Relaxed structures from a DFT study of a free-standing 1.75 nm thick (110) film of Au (Fm-3m); 12 atomic layers

They can include metastable forms, forms that only their symmetry keeps from distorting, and reference structures, such as a clean host or a free molecule. Many lattices were held, and may come from another functional.

A film (12 Au atoms), relaxed in PBEsol:
12
Lattice="2.9184 0 0 0 4.1272 0 0 0 31.1" pbc="T T F"
Au 1.459 2.064 7.845
Au 0 0 9.05
Au 1.459 2.064 10.612
Au 0 0 11.975
Au 1.459 2.064 13.424
Au 0 0 14.84
Au 1.459 2.064 16.26
Au 0 0 17.676
Au 1.459 2.064 19.125
Au 0 0 20.488
Au 1.459 2.064 22.05
Au 0 0 23.255

A film (12 Au atoms), relaxed in r2SCAN:
12
Lattice="2.9184 0 0 0 4.1272 0 0 0 31.1" pbc="T T F"
Au 1.459 2.064 7.612
Au 0 0 8.874
Au 1.459 2.064 10.461
Au 0 0 11.868
Au 1.459 2.064 13.365
Au 0 0 14.81
Au 1.459 2.064 16.29
Au 0 0 17.735
Au 1.459 2.064 19.232
Au 0 0 20.639
Au 1.459 2.064 22.226
Au 0 0 23.488
